Relaxed structures from a DFT study of the Si vacancy at the C core of the basal 90° Shockley partial in SiC (P63mc)

They can include metastable forms and reference structures, such as a clean host or a free molecule. Learned potentials proposed many of the starting structures, and made any amorphous part.

The defect in the dipole's cell (C448Si447, charge +1, net moment 1 μB), relaxed in r2SCAN:
895
Lattice="19.5527 -20.1928 -1.5565 17.7566 20.1928 1.5522 0 0 12.3107" pbc="T T T"
Si 9.137 -2.511 -0.148
C 17.582 -17.963 -0.011
Si 19.372 -17.342 -0.006
C 19.455 -15.448 -0.008
Si 15.938 -14.791 -0.009
Si 21.243 -14.824 -0.009
C 15.966 -12.898 -0.01
C 21.282 -12.921 -0.012
Si 14.202 -12.267 -0.01
Si 19.51 -12.286 -0.011
Si 24.852 -12.314 -0.02
C 14.197 -10.389 -0.011
C 19.516 -10.393 -0.012
C 24.864 -10.402 -0.015
Si 12.422 -9.779 -0.009
Si 17.738 -9.761 -0.011
Si 23.082 -9.757 -0.013
Si 28.432 -9.765 -0.017
C 12.397 -7.894 -0.012
C 17.712 -7.867 -0.012
C 23.072 -7.846 -0.011
C 28.441 -7.835 -0.01
Si 8.878 -7.359 -0.022
Si 14.157 -7.262 -0.019
Si 19.484 -7.239 -0.012
Si 24.855 -7.2 -0.01
Si 30.234 -7.208 -0.017
C 8.865 -5.495 -0.044
C 14.097 -5.371 -0.027
C 19.426 -5.348 -0.013
C 24.825 -5.287 -0.005
C 30.261 -5.29 -0.02
Si 5.41 -4.819 -0.01
Si 10.584 -4.835 0
Si 15.851 -4.738 -0.02
Si 21.194 -4.706 -0.012
Si 32.082 -4.69 -0.01
Si 26.617 -4.619 0.03
C 5.516 -2.934 -0.006
C 15.704 -2.851 -0.033
C 21.075 -2.81 -0.016
C 32.167 -2.784 -0.014
Si 3.808 -2.241 0.019
Si 13.906 -2.231 -0.048
Si 19.255 -2.196 -0.014
Si 24.639 -2.116 0.01
Si 30.377 -2.107 -0.027
C 13.793 -0.362 0.014
C 19.053 -0.311 -0.009
C 36.018 -0.303 -0.003
Si 12 0.146 0.024
C 26.561 -2.684 0.091
C 4.073 -0.35 0.076
Si 5.948 0.237 0.129
Si 27.17 0.538 0.371
Si 9.413 0.17 1.192
C 8.12 -3.048 1.379
Si 25.078 0.535 1.402
C 8.971 2.061 1.401
C 20.236 -17.981 1.536
C 22.121 -15.468 1.531
C 16.806 -15.428 1.529
Si 23.921 -14.854 1.522
Si 18.584 -14.806 1.529
C 13.324 -12.875 1.53
C 18.62 -12.909 1.528
C 23.953 -12.943 1.521
Si 16.853 -12.276 1.528
Si 22.177 -12.296 1.526
C 11.545 -10.401 1.529
C 16.853 -10.39 1.526
C 22.188 -10.395 1.526
C 27.538 -10.415 1.521
Si 9.768 -9.806 1.53
Si 15.078 -9.766 1.525
Si 20.405 -9.761 1.527
Si 25.759 -9.758 1.524
C 9.756 -7.936 1.522
C 15.049 -7.876 1.52
C 20.385 -7.86 1.527
C 25.76 -7.835 1.528
Si 11.509 -7.308 1.524
Si 16.815 -7.25 1.524
Si 22.163 -7.226 1.527
Si 27.547 -7.19 1.534
C 6.25 -5.461 1.531
C 11.475 -5.411 1.529
C 16.753 -5.362 1.52
C 22.111 -5.33 1.528
C 27.555 -5.27 1.546
Si 8.013 -4.89 1.49
Si 13.226 -4.781 1.522
Si 18.513 -4.723 1.522
Si 23.887 -4.677 1.531
Si 29.384 -4.657 1.533
C 2.903 -2.873 1.548
C 13.105 -2.896 1.5
C 18.383 -2.83 1.518
C 23.769 -2.782 1.533
C 29.455 -2.759 1.534
Si 6.402 -2.365 1.527
Si 16.576 -2.213 1.514
Si 21.932 -2.175 1.528
Si 33.121 -2.173 1.53
C 16.386 -0.33 1.546
C 21.69 -0.292 1.526
C 33.365 -0.28 1.503
Si 19.894 0.329 1.534
Si 35.167 0.337 1.527
Si 29.928 0.396 1.525
C 14.381 2.172 1.539
C 19.725 2.221 1.537
Si 10.752 2.726 1.494
Si 5.184 2.792 1.545
Si 16.155 2.821 1.537
Si 21.47 2.865 1.537
Si 31.859 2.897 1.546
C 10.69 4.633 1.52
C 5.251 4.691 1.536
C 16.066 4.709 1.538
C 21.395 4.749 1.544
C 31.92 4.785 1.545
Si 7.058 5.298 1.505
Si 12.468 5.304 1.532
Si 17.837 5.354 1.54
C 7.078 7.221 1.524
C 12.442 7.215 1.537
C 17.796 7.249 1.542
C 23.117 7.284 1.549
C 28.424 7.328 1.546
Si 10.654 7.847 1.534
Si 16.01 7.866 1.541
Si 21.34 7.886 1.546
C 10.657 9.765 1.54
C 16.005 9.761 1.544
C 21.327 9.764 1.546
C 26.641 9.782 1.544
Si 14.228 10.399 1.543
Si 19.556 10.394 1.546
Si 24.864 10.382 1.546
C 14.251 12.306 1.547
C 19.572 12.286 1.548
C 24.863 12.255 1.544
Si 16.04 12.928 1.548
Si 21.345 12.896 1.548
Si 11.371 -2.298 1.615
Si 27.661 -2.093 1.607
C 11.155 -0.449 1.577
C 1.355 -0.318 1.554
Si 3.161 0.299 1.571
Si 14.573 0.287 1.571
C 3.358 2.19 1.554
C 30.084 2.291 1.56
C 24.911 2.387 1.551
Si 26.663 2.992 1.603
C 26.665 4.849 1.575
Si 23.146 5.404 1.551
Si 28.425 5.461 1.55
Si 26.649 7.917 1.551
C 16.099 14.823 1.552
C 21.393 14.778 1.551
Si 17.895 15.449 1.554
C 18.014 17.346 1.561
Si 16.263 17.994 1.556
C 28.157 -0.238 1.737
C 6.76 -0.531 1.766
C 8.287 -0.539 2.478
Si 8.793 -2.36 2.94
C 8.87 -5.488 3.042
Si 24.679 -2.12 3.042
C 24.408 -0.237 2.999
C 30.822 -0.248 3.016
Si 22.554 0.36 3.045
Si 7.941 2.707 2.97
C 7.957 4.628 3.021
C 17.578 -17.963 3.069
Si 19.369 -17.341 3.073
C 19.453 -15.447 3.069
Si 15.949 -14.778 3.069
Si 21.242 -14.823 3.068
C 15.973 -12.89 3.068
C 21.28 -12.921 3.065
Si 14.206 -12.269 3.07
Si 19.509 -12.286 3.067
Si 24.855 -12.315 3.058
C 14.2 -10.391 3.067
C 19.515 -10.393 3.066
C 24.865 -10.403 3.063
Si 12.425 -9.784 3.065
Si 17.736 -9.762 3.066
Si 23.082 -9.757 3.065
Si 28.431 -9.765 3.063
C 12.403 -7.904 3.058
C 17.709 -7.868 3.064
C 23.072 -7.846 3.066
C 28.44 -7.835 3.073
Si 8.873 -7.348 3.062
Si 14.163 -7.276 3.061
Si 19.482 -7.239 3.065
Si 24.856 -7.201 3.067
Si 30.234 -7.208 3.075
C 14.114 -5.396 3.055
C 19.422 -5.349 3.063
C 24.827 -5.29 3.067
C 30.263 -5.291 3.085
Si 5.406 -4.821 3.079
Si 10.599 -4.838 3.081
Si 15.86 -4.743 3.06
Si 21.191 -4.708 3.065
Si 32.089 -4.698 3.076
Si 26.619 -4.622 3.075
C 5.518 -2.943 3.078
C 10.553 -2.947 3.092
C 15.741 -2.85 3.054
C 21.066 -2.815 3.063
C 32.186 -2.802 3.081
C 26.569 -2.689 3.078
Si 3.799 -2.251 3.086
Si 13.956 -2.241 3.073
Si 19.248 -2.198 3.061
Si 30.415 -2.111 3.071
C 3.983 -0.354 3.115
C 13.693 -0.367 3.127
C 19.042 -0.315 3.064
C 36.009 -0.302 3.078
Si 0.511 0.32 3.097
Si 17.247 0.311 3.074
Si 32.567 0.362 3.054
C 6.073 2.123 3.068
C 11.661 2.102 3.07
C 17.069 2.203 3.073
C 22.354 2.247 3.078
C 32.712 2.258 3.079
C 27.527 2.379 3.149
Si 2.49 2.829 3.096
Si 13.456 2.779 3.078
Si 18.826 2.843 3.073
Si 24.071 2.93 3.1
Si 34.487 2.873 3.079
Si 29.277 3.001 3.095
C 13.375 4.673 3.074
C 18.74 4.729 3.078
C 24.03 4.802 3.101
C 29.3 4.856 3.085
Si 9.761 5.266 3.057
Si 15.157 5.332 3.078
Si 20.5 5.373 3.081
Si 25.782 5.446 3.109
Si 31.07 5.441 3.084
C 9.759 7.196 3.07
C 15.12 7.234 3.08
C 20.461 7.261 3.084
C 25.769 7.314 3.094
Si 7.978 7.856 3.067
Si 13.331 7.856 3.078
Si 18.681 7.877 3.082
Si 23.992 7.903 3.088
Si 29.309 7.923 3.085
C 13.33 9.762 3.082
C 18.671 9.764 3.084
C 23.981 9.771 3.084
Si 11.551 10.415 3.08
Si 16.897 10.397 3.083
Si 22.207 10.388 3.085
C 11.568 12.34 3.085
C 16.919 12.296 3.086
C 22.214 12.268 3.086
Si 13.366 12.949 3.085
Si 18.699 12.917 3.088
Si 23.983 12.862 3.085
C 18.757 14.807 3.092
C 13.413 14.85 3.087
Si 20.541 15.426 3.092
Si 15.224 15.467 3.09
C 15.335 17.366 3.093
Si 18.921 17.978 3.1
Si 5.771 0.234 3.152
Si 11.826 0.211 3.189
Si 27.877 0.566 3.444
Si 8.345 0.214 4.299
C 8.058 -3.013 4.524
Si 29.972 0.542 4.474
C 8.8 2.075 4.501
C 20.235 -17.979 4.611
C 22.121 -15.467 4.606
C 16.804 -15.431 4.608
Si 23.921 -14.853 4.599
Si 18.583 -14.808 4.609
C 13.321 -12.882 4.609
C 18.62 -12.91 4.607
C 23.953 -12.942 4.597
Si 16.854 -12.277 4.608
Si 22.177 -12.296 4.603
C 11.548 -10.4 4.607
C 16.854 -10.391 4.607
C 22.187 -10.395 4.604
C 27.537 -10.416 4.599
Si 9.769 -9.809 4.606
Si 15.079 -9.767 4.606
Si 20.405 -9.759 4.605
Si 25.759 -9.757 4.602
C 9.761 -7.945 4.595
C 15.05 -7.881 4.603
C 20.385 -7.857 4.605
C 25.758 -7.833 4.607
Si 11.52 -7.321 4.6
Si 16.815 -7.251 4.603
Si 22.165 -7.223 4.605
Si 27.542 -7.181 4.612
C 6.254 -5.466 4.61
C 11.5 -5.456 4.596
C 16.757 -5.365 4.601
C 22.116 -5.324 4.605
C 27.533 -5.246 4.625
Si 8.012 -4.874 4.578
Si 13.24 -4.796 4.604
Si 18.516 -4.724 4.603
Si 23.898 -4.669 4.604
Si 29.338 -4.606 4.61
C 2.91 -2.867 4.632
C 13.175 -2.916 4.603
C 18.395 -2.832 4.601
C 23.801 -2.767 4.596
C 29.338 -2.631 4.606
Si 6.38 -2.301 4.625
Si 16.599 -2.214 4.601
Si 21.94 -2.173 4.597
Si 33.133 -2.174 4.612
C 1.37 -0.319 4.646
C 16.402 -0.331 4.611
C 21.69 -0.293 4.575
C 33.366 -0.281 4.609
Si 14.6 0.29 4.628
Si 19.891 0.327 4.594
Si 35.165 0.338 4.621
Si 25.119 0.387 4.598
C 3.373 2.185 4.638
C 14.398 2.178 4.611
C 19.719 2.219 4.611
C 24.958 2.286 4.632
C 30.142 2.394 4.623
Si 10.683 2.68 4.59
Si 5.205 2.778 4.631
Si 16.164 2.825 4.612
Si 21.462 2.864 4.614
Si 31.892 2.94 4.62
C 10.657 4.61 4.603
C 5.259 4.681 4.616
C 16.072 4.712 4.615
C 21.392 4.75 4.62
C 31.94 4.814 4.621
Si 7.065 5.287 4.586
Si 12.453 5.293 4.611
Si 17.841 5.356 4.617
Si 23.14 5.416 4.628
Si 28.426 5.451 4.634
C 7.081 7.214 4.602
C 12.435 7.21 4.615
C 17.798 7.25 4.62
C 23.113 7.291 4.627
C 28.425 7.322 4.626
Si 10.652 7.848 4.611
Si 16.013 7.869 4.619
Si 21.337 7.889 4.624
Si 26.65 7.915 4.63
C 10.656 9.767 4.617
C 16.006 9.763 4.621
C 21.325 9.766 4.624
C 26.641 9.778 4.622
Si 14.228 10.402 4.62
Si 19.554 10.395 4.624
Si 24.864 10.381 4.624
C 14.251 12.309 4.624
C 19.57 12.285 4.626
C 24.861 12.252 4.621
Si 16.04 12.929 4.625
Si 21.343 12.895 4.627
C 16.099 14.824 4.629
C 21.389 14.777 4.631
Si 17.895 15.45 4.632
C 18.015 17.349 4.639
Si 16.261 17.995 4.634
Si 11.419 -2.361 4.653
Si 27.378 -2.064 4.673
C 6.604 -0.407 4.694
Si 3.188 0.295 4.673
Si 26.669 2.974 4.676
C 26.662 4.836 4.651
C 11.026 -0.537 4.832
C 26.894 -0.232 4.798
C 9.488 -0.557 5.516
Si 8.979 -2.384 5.989
C 17.582 -17.963 6.144
Si 19.372 -17.342 6.15
C 19.455 -15.448 6.147
Si 15.938 -14.791 6.146
Si 21.244 -14.824 6.146
C 15.967 -12.899 6.146
C 21.282 -12.921 6.143
Si 14.204 -12.268 6.146
Si 19.51 -12.286 6.144
Si 24.853 -12.314 6.136
C 14.2 -10.391 6.146
C 19.515 -10.392 6.144
C 24.864 -10.402 6.141
Si 12.425 -9.782 6.149
Si 17.737 -9.761 6.145
Si 23.081 -9.757 6.143
Si 28.431 -9.765 6.139
C 12.403 -7.904 6.148
C 17.709 -7.866 6.144
C 23.071 -7.845 6.144
C 28.44 -7.835 6.146
Si 8.878 -7.355 6.131
Si 14.163 -7.275 6.146
Si 19.482 -7.238 6.144
Si 24.855 -7.2 6.145
Si 30.234 -7.208 6.139
C 8.888 -5.505 6.107
C 14.12 -5.398 6.145
C 19.423 -5.347 6.144
C 30.261 -5.29 6.135
Si 5.411 -4.814 6.148
Si 15.867 -4.744 6.144
Si 21.193 -4.706 6.143
Si 32.083 -4.69 6.146
C 15.768 -2.854 6.144
C 21.073 -2.811 6.14
C 32.167 -2.784 6.141
Si 13.993 -2.246 6.145
Si 19.253 -2.197 6.143
Si 30.377 -2.107 6.128
C 19.053 -0.313 6.145
C 24.232 -0.261 6.101
C 30.645 -0.215 6.081
Si 22.488 0.35 6.125
Si 32.5 0.373 6.127
C 11.693 2.12 6.13
C 22.345 2.246 6.149
Si 7.955 2.719 6.091
Si 13.469 2.797 6.143
C 7.961 4.637 6.125
C 13.383 4.686 6.149
Si 9.761 5.276 6.14
C 9.76 7.202 6.149
Si 7.978 7.856 6.146
C 24.824 -5.287 6.15
Si 10.638 -4.886 6.152
Si 26.616 -4.619 6.185
C 10.654 -3.057 6.163
C 5.513 -2.928 6.162
C 26.56 -2.684 6.246
Si 3.807 -2.24 6.181
Si 24.637 -2.116 6.165
C 13.789 -0.363 6.168
C 4.069 -0.349 6.234
C 36.02 -0.303 6.154
Si 12.001 0.237 6.214
Si 0.508 0.322 6.173
Si 17.244 0.311 6.155
C 6.105 2.135 6.188
C 17.068 2.202 6.154
C 32.7 2.259 6.157
C 27.515 2.356 6.228
Si 2.489 2.831 6.172
Si 18.826 2.841 6.153
Si 24.065 2.934 6.154
Si 29.269 2.95 6.177
Si 34.483 2.87 6.161
C 18.74 4.728 6.157
C 24.027 4.804 6.16
C 29.293 4.825 6.171
Si 15.161 5.339 6.152
Si 20.501 5.372 6.16
Si 25.782 5.443 6.183
Si 31.063 5.43 6.162
C 15.123 7.238 6.156
C 20.462 7.261 6.162
C 25.768 7.312 6.171
Si 13.333 7.857 6.154
Si 18.682 7.877 6.16
Si 23.992 7.901 6.166
Si 29.31 7.926 6.163
C 13.332 9.761 6.157
C 18.671 9.764 6.162
C 23.981 9.769 6.163
Si 11.554 10.41 6.158
Si 16.897 10.398 6.161
Si 22.208 10.388 6.163
C 11.574 12.328 6.163
C 16.918 12.297 6.165
C 22.214 12.268 6.164
Si 13.369 12.947 6.165
Si 18.699 12.918 6.166
Si 23.985 12.861 6.162
C 13.42 14.847 6.169
C 18.757 14.809 6.17
Si 20.542 15.429 6.173
Si 15.228 15.466 6.17
C 15.342 17.364 6.174
Si 18.926 17.979 6.182
Si 5.942 0.241 6.285
Si 27.17 0.538 6.526
Si 9.416 0.205 7.358
Si 8.037 -4.877 7.628
C 8.121 -3.027 7.559
Si 25.078 0.534 7.557
C 8.973 2.085 7.567
C 20.235 -17.98 7.692
C 22.121 -15.468 7.687
C 16.806 -15.428 7.685
Si 23.921 -14.855 7.679
Si 18.584 -14.806 7.684
C 13.324 -12.875 7.686
C 18.62 -12.909 7.683
C 23.953 -12.943 7.677
Si 16.853 -12.276 7.683
Si 22.177 -12.296 7.681
C 11.547 -10.399 7.69
C 16.853 -10.39 7.683
C 22.187 -10.395 7.682
C 27.538 -10.415 7.677
Si 9.77 -9.804 7.685
Si 15.078 -9.766 7.687
Si 20.405 -9.76 7.683
Si 25.759 -9.758 7.679
C 9.762 -7.937 7.675
C 15.049 -7.878 7.689
C 20.384 -7.86 7.683
C 25.759 -7.835 7.683
Si 11.519 -7.308 7.694
Si 16.815 -7.25 7.685
Si 22.163 -7.226 7.683
Si 27.547 -7.19 7.689
C 6.264 -5.455 7.683
C 11.5 -5.44 7.707
C 16.756 -5.364 7.687
C 22.111 -5.33 7.683
C 27.555 -5.269 7.701
Si 13.236 -4.773 7.681
Si 18.515 -4.724 7.685
Si 23.887 -4.677 7.687
Si 29.384 -4.657 7.688
C 2.91 -2.872 7.713
C 13.17 -2.884 7.679
C 18.396 -2.831 7.687
C 23.768 -2.782 7.688
C 29.455 -2.759 7.689
Si 6.407 -2.362 7.707
Si 11.415 -2.29 7.675
Si 16.595 -2.213 7.692
Si 21.931 -2.175 7.684
Si 33.122 -2.173 7.685
C 11.169 -0.418 7.731
C 1.359 -0.318 7.713
C 16.395 -0.329 7.702
C 21.69 -0.293 7.681
C 33.365 -0.279 7.658
Si 3.166 0.299 7.733
Si 14.585 0.293 7.72
Si 19.893 0.328 7.689
Si 35.167 0.337 7.683
Si 29.928 0.396 7.681
C 3.36 2.19 7.712
C 14.385 2.18 7.693
C 19.724 2.22 7.692
C 30.084 2.291 7.715
C 24.911 2.387 7.706
Si 10.757 2.748 7.665
Si 5.187 2.79 7.705
Si 16.157 2.824 7.692
Si 21.469 2.865 7.692
Si 31.859 2.897 7.701
C 10.691 4.649 7.682
C 5.252 4.69 7.694
C 16.068 4.712 7.693
C 21.395 4.749 7.699
C 26.665 4.85 7.731
C 31.92 4.785 7.701
Si 7.06 5.296 7.667
Si 12.47 5.312 7.69
Si 17.839 5.356 7.695
Si 23.146 5.403 7.707
Si 28.426 5.462 7.706
C 7.079 7.22 7.683
C 12.443 7.221 7.693
C 17.797 7.25 7.698
C 23.117 7.283 7.706
C 28.426 7.33 7.702
Si 10.654 7.848 7.691
Si 16.012 7.869 7.697
Si 21.34 7.886 7.702
Si 26.649 7.917 7.708
C 10.656 9.767 7.696
C 16.006 9.763 7.7
C 21.327 9.765 7.702
C 26.642 9.779 7.7
Si 14.228 10.4 7.699
Si 19.556 10.395 7.702
Si 24.864 10.382 7.701
C 14.251 12.307 7.703
C 19.572 12.286 7.704
C 24.864 12.25 7.698
Si 16.04 12.929 7.704
Si 21.346 12.897 7.704
C 16.099 14.823 7.708
C 21.393 14.78 7.708
Si 17.896 15.449 7.711
C 18.018 17.346 7.719
Si 16.265 17.994 7.713
Si 27.66 -2.093 7.762
Si 26.663 2.993 7.758
C 6.768 -0.527 7.924
C 28.156 -0.238 7.893
C 8.298 -0.529 8.634
Si 8.867 -2.335 9.101
Si 7.949 2.692 9.134
C 17.577 -17.962 9.224
Si 19.368 -17.34 9.228
C 19.452 -15.447 9.224
Si 15.948 -14.777 9.224
Si 21.241 -14.823 9.223
C 15.973 -12.89 9.224
C 21.28 -12.92 9.22
Si 14.205 -12.268 9.226
Si 19.508 -12.286 9.222
Si 24.854 -12.316 9.213
C 14.198 -10.39 9.226
C 19.515 -10.393 9.222
C 24.865 -10.403 9.218
Si 12.424 -9.778 9.23
Si 17.737 -9.762 9.223
Si 23.082 -9.758 9.22
Si 28.431 -9.765 9.219
C 12.401 -7.896 9.235
C 17.711 -7.868 9.223
C 23.072 -7.846 9.221
C 28.44 -7.835 9.229
Si 8.884 -7.333 9.206
Si 14.159 -7.262 9.228
Si 19.483 -7.24 9.222
Si 24.856 -7.201 9.222
Si 30.234 -7.208 9.231
C 8.892 -5.465 9.187
C 14.103 -5.376 9.232
C 19.424 -5.349 9.223
C 24.827 -5.29 9.223
C 30.263 -5.291 9.24
Si 5.415 -4.821 9.231
Si 10.625 -4.777 9.232
Si 15.856 -4.738 9.227
Si 21.192 -4.708 9.223
Si 32.089 -4.698 9.231
Si 26.619 -4.622 9.23
C 15.736 -2.849 9.236
C 21.069 -2.815 9.223
C 32.186 -2.802 9.236
C 26.569 -2.689 9.233
Si 13.947 -2.226 9.227
Si 19.254 -2.198 9.225
Si 24.679 -2.12 9.197
Si 30.414 -2.111 9.226
C 19.044 -0.314 9.222
C 36.009 -0.301 9.234
C 24.408 -0.237 9.154
C 30.822 -0.248 9.171
Si 17.25 0.314 9.231
Si 22.553 0.36 9.201
Si 32.566 0.362 9.209
C 6.078 2.119 9.23
C 11.666 2.095 9.237
C 17.071 2.205 9.229
C 22.354 2.246 9.234
C 32.712 2.258 9.234
Si 13.456 2.776 9.236
Si 18.827 2.844 9.229
Si 34.486 2.873 9.234
Si 29.277 3.002 9.25
C 7.96 4.62 9.186
C 13.377 4.673 9.23
C 18.74 4.73 9.233
C 29.3 4.856 9.24
Si 9.761 5.267 9.217
Si 15.157 5.333 9.233
Si 20.5 5.373 9.237
Si 31.07 5.441 9.239
C 9.758 7.197 9.228
C 15.12 7.235 9.235
C 20.462 7.262 9.239
Si 7.978 7.856 9.224
Si 13.332 7.856 9.235
Si 18.682 7.878 9.238
Si 23.992 7.904 9.245
Si 29.31 7.926 9.242
C 13.33 9.763 9.238
C 18.671 9.764 9.24
C 23.982 9.772 9.241
Si 11.552 10.415 9.236
Si 16.897 10.398 9.239
Si 22.209 10.39 9.241
C 11.568 12.34 9.24
C 16.919 12.296 9.243
C 22.218 12.271 9.242
Si 13.366 12.949 9.241
Si 18.699 12.917 9.244
Si 23.99 12.868 9.236
C 18.758 14.808 9.248
C 13.414 14.85 9.243
Si 20.543 15.427 9.249
Si 15.224 15.467 9.246
C 15.335 17.366 9.248
C 5.54 -2.944 9.258
C 10.682 -2.84 9.316
Si 3.813 -2.251 9.254
C 3.997 -0.354 9.276
C 13.722 -0.355 9.272
Si 5.791 0.231 9.316
Si 11.863 0.186 9.319
Si 0.512 0.321 9.254
C 27.527 2.379 9.304
Si 2.49 2.829 9.252
Si 24.071 2.93 9.256
C 24.03 4.802 9.257
Si 25.782 5.446 9.264
C 25.769 7.314 9.25
Si 18.926 17.978 9.26
Si 27.877 0.566 9.599
C 11.524 -2.223 10.459
Si 8.388 0.156 10.459
Si 29.972 0.542 10.629
Si 8.013 -4.885 10.713
C 8.134 -3.035 10.69
C 12.944 -2.82 10.725
C 21.691 -0.293 10.731
C 8.815 2.032 10.668
Si 10.686 2.663 10.742
Si 7.065 5.284 10.743
C 20.234 -17.979 10.765
C 22.12 -15.466 10.761
C 16.804 -15.43 10.763
Si 23.919 -14.853 10.753
Si 18.583 -14.807 10.764
C 13.32 -12.881 10.765
C 18.619 -12.91 10.762
C 23.952 -12.942 10.752
Si 16.853 -12.276 10.763
Si 22.177 -12.296 10.758
C 11.545 -10.399 10.765
C 16.853 -10.39 10.763
C 22.188 -10.395 10.759
C 27.538 -10.416 10.754
Si 9.769 -9.803 10.76
Si 15.078 -9.764 10.762
Si 20.406 -9.76 10.76
Si 25.759 -9.757 10.757
C 9.758 -7.933 10.751
C 15.051 -7.876 10.761
C 20.387 -7.858 10.76
C 25.758 -7.833 10.762
Si 11.506 -7.296 10.768
Si 16.817 -7.25 10.761
Si 22.166 -7.223 10.761
Si 27.543 -7.181 10.768
C 6.257 -5.469 10.762
C 11.464 -5.395 10.777
C 16.756 -5.365 10.761
C 22.118 -5.325 10.761
C 27.533 -5.246 10.78
Si 13.188 -4.734 10.751
Si 18.515 -4.723 10.761
Si 23.899 -4.67 10.76
Si 29.338 -4.606 10.765
C 2.908 -2.868 10.787
C 18.392 -2.831 10.763
C 23.803 -2.766 10.752
C 29.338 -2.631 10.761
Si 6.431 -2.308 10.801
Si 16.592 -2.211 10.762
Si 21.944 -2.173 10.754
Si 33.132 -2.174 10.767
Si 27.379 -2.064 10.828
C 1.372 -0.318 10.801
C 16.407 -0.328 10.77
C 33.365 -0.281 10.764
Si 3.191 0.295 10.828
Si 14.608 0.292 10.779
Si 19.892 0.329 10.751
Si 35.164 0.338 10.776
Si 25.119 0.387 10.753
C 3.373 2.185 10.794
C 14.403 2.176 10.767
C 19.72 2.22 10.767
C 24.958 2.286 10.787
C 30.142 2.394 10.778
Si 5.205 2.777 10.786
Si 16.166 2.826 10.768
Si 21.463 2.865 10.77
Si 31.892 2.94 10.775
Si 26.669 2.974 10.832
C 10.657 4.599 10.761
C 5.258 4.681 10.772
C 16.071 4.711 10.77
C 21.393 4.751 10.775
C 26.663 4.837 10.806
C 31.94 4.814 10.776
Si 12.451 5.285 10.766
Si 17.84 5.356 10.773
Si 23.14 5.416 10.783
Si 28.426 5.451 10.789
C 7.08 7.212 10.759
C 12.434 7.205 10.771
C 17.798 7.25 10.776
C 23.113 7.292 10.782
C 28.425 7.322 10.782
Si 10.652 7.847 10.768
Si 16.012 7.867 10.775
Si 21.338 7.889 10.779
Si 26.65 7.917 10.786
C 10.656 9.766 10.773
C 16.005 9.762 10.777
C 21.326 9.767 10.779
C 26.642 9.78 10.777
Si 14.228 10.401 10.776
Si 19.555 10.396 10.779
Si 24.868 10.387 10.777
C 14.251 12.309 10.779
C 19.572 12.286 10.782
C 24.87 12.261 10.774
Si 16.04 12.929 10.781
Si 21.346 12.897 10.781
C 16.099 14.824 10.784
C 21.395 14.779 10.785
Si 17.895 15.451 10.787
C 18.014 17.349 10.795
Si 16.26 17.995 10.79
C 11.119 -0.79 10.946
C 6.637 -0.419 10.862
C 26.894 -0.232 10.953
C 9.587 -0.699 11.627
C 30.645 -0.215 12.236
Si 7.956 2.704 12.242
C 24.232 -0.261 12.257
Si 0.506 0.322 12.326
Si 17.244 0.314 12.312
Si 22.489 0.351 12.281
Si 32.5 0.372 12.282
C 6.105 2.131 12.34
C 11.681 2.051 12.266
C 17.068 2.204 12.31
C 22.345 2.246 12.304
C 32.7 2.259 12.313
Si 2.487 2.832 12.325
Si 13.461 2.769 12.294
Si 18.827 2.842 12.309
Si 24.066 2.934 12.309
Si 29.269 2.949 12.333
Si 34.482 2.87 12.316
C 7.962 4.627 12.278
C 13.374 4.666 12.305
C 18.74 4.728 12.312
C 24.027 4.804 12.315
C 29.293 4.824 12.326
Si 9.76 5.269 12.293
Si 15.156 5.329 12.308
Si 20.5 5.372 12.315
Si 25.782 5.444 12.338
Si 31.063 5.43 12.317
C 9.759 7.198 12.304
C 15.12 7.232 12.312
C 20.462 7.261 12.317
C 25.768 7.313 12.326
Si 7.978 7.856 12.3
Si 13.332 7.853 12.309
Si 18.681 7.877 12.316
Si 23.992 7.903 12.321
Si 29.308 7.926 12.319
C 13.332 9.759 12.313
C 18.671 9.764 12.317
C 23.983 9.773 12.317
Si 11.554 10.41 12.313
Si 16.897 10.397 12.317
Si 22.208 10.388 12.318
C 11.574 12.328 12.318
C 16.919 12.296 12.32
C 22.216 12.268 12.319
Si 13.368 12.946 12.32
Si 18.699 12.918 12.321
Si 23.987 12.86 12.314
C 13.419 14.846 12.324
C 18.758 14.808 12.325
Si 20.543 15.428 12.326
Si 15.227 15.466 12.325
C 15.341 17.364 12.328
Si 18.925 17.979 12.336
C 27.515 2.356 12.383
